Relaxed point defects in ScZr3N2 (P63/mmc)

Each is one defect in a periodic cell, named by the atoms that it adds and removes. Nearby atoms may have rearranged, and its site needn't be the most stable one. Unless it was free, the lattice is the bulk crystal's, which may come from another functional.

One N vacancy (N35Sc18Zr54), relaxed in r2SCAN:
107
Lattice="-9.7775 0 0 4.8887 -8.4675 0 0 0 21.1077" pbc="T T T"
Zr -3.259 -5.645 0.002
Zr 0 -5.645 0
Zr 3.259 -5.645 0.002
Zr -4.889 -2.822 0.001
Zr -1.629 -2.823 0
Zr 1.629 -2.823 0
Zr -6.518 0 0.001
Zr -3.26 0 0.001
Zr 0 0 0.002
N -3.259 -7.527 1.298
N 0 -7.526 1.296
N 3.259 -7.527 1.298
N -4.889 -4.704 1.298
N -1.63 -4.704 1.296
N 1.63 -4.704 1.296
N -6.519 -1.882 1.296
N -3.259 -1.882 1.296
N 0 -1.881 1.296
Zr -4.889 -6.586 2.645
Zr -1.629 -6.586 2.638
Zr 1.629 -6.586 2.638
Zr -6.518 -3.763 2.638
Zr -3.259 -3.763 2.638
Zr 0 -3.763 2.634
Zr -8.148 -0.941 2.638
Zr -4.889 -0.941 2.638
Zr -1.63 -0.941 2.638
Sc -4.889 -8.465 5.274
Sc -6.516 -5.646 5.274
Sc -3.262 -5.646 5.274
Sc 0 -5.642 5.274
Sc -4.889 -2.817 5.275
Sc -1.627 -2.824 5.274
Sc 1.627 -2.824 5.274
Sc -6.513 -0.003 5.275
Sc -3.264 -0.003 5.275
Zr -1.631 -6.582 7.926
Zr 1.631 -6.582 7.926
Zr -6.521 -3.767 7.926
Zr -3.256 -3.767 7.926
Zr 0 -3.763 7.938
Zr -8.152 -0.942 7.926
Zr -1.625 -0.942 7.926
Zr -4.889 -6.586 7.968
Zr -4.889 -0.941 7.961
N -1.642 -4.711 9.25
N 1.642 -4.711 9.25
N 0 -1.867 9.25
N -3.245 -7.535 9.256
N 0 -7.538 9.255
N 3.245 -7.535 9.256
N -4.889 -4.688 9.256
N -6.509 -1.876 9.255
N -3.269 -1.876 9.255
Zr -3.212 -5.618 10.508
Zr 3.212 -5.618 10.508
Zr 0 -0.055 10.508
Zr -1.637 -8.463 10.571
Zr 1.637 -8.463 10.571
Zr 0 -5.66 10.568
Zr -8.135 -2.815 10.568
Zr -4.889 -2.831 10.571
Zr -1.642 -2.815 10.568
N -1.619 -6.588 11.861
N 1.619 -6.588 11.861
N -6.522 -3.753 11.861
N -3.256 -3.753 11.861
N 0 -3.763 11.86
N -8.14 -0.949 11.861
N -4.889 -0.941 11.861
N -1.637 -0.949 11.861
Zr -3.223 -7.547 13.194
Zr 0 -7.537 13.205
Zr 3.223 -7.547 13.194
Zr -4.889 -4.663 13.194
Zr -1.64 -4.71 13.155
Zr 1.64 -4.71 13.155
Zr -6.509 -1.876 13.205
Zr -3.268 -1.876 13.205
Zr 0 -1.869 13.155
Sc -3.249 -5.639 15.831
Sc 0 -5.64 15.834
Sc 3.249 -5.639 15.831
Sc -4.889 -2.824 15.823
Sc -1.625 -2.825 15.834
Sc 1.625 -2.825 15.834
Sc -6.52 0.001 15.823
Sc -3.258 0.001 15.823
Sc 0 -0.011 15.831
Zr -3.259 -7.527 18.474
Zr 0 -7.526 18.475
Zr 3.259 -7.527 18.474
Zr -4.889 -4.704 18.474
Zr -1.63 -4.705 18.472
Zr 1.63 -4.705 18.472
Zr -6.519 -1.882 18.475
Zr -3.259 -1.882 18.475
Zr 0 -1.881 18.472
N -4.889 -6.586 19.812
N -1.63 -6.587 19.813
N 1.63 -6.587 19.813
N -6.517 -3.763 19.813
N -3.26 -3.763 19.813
N 0 -3.763 19.811
N -8.147 -0.94 19.813
N -4.889 -0.941 19.814
N -1.631 -0.94 19.813
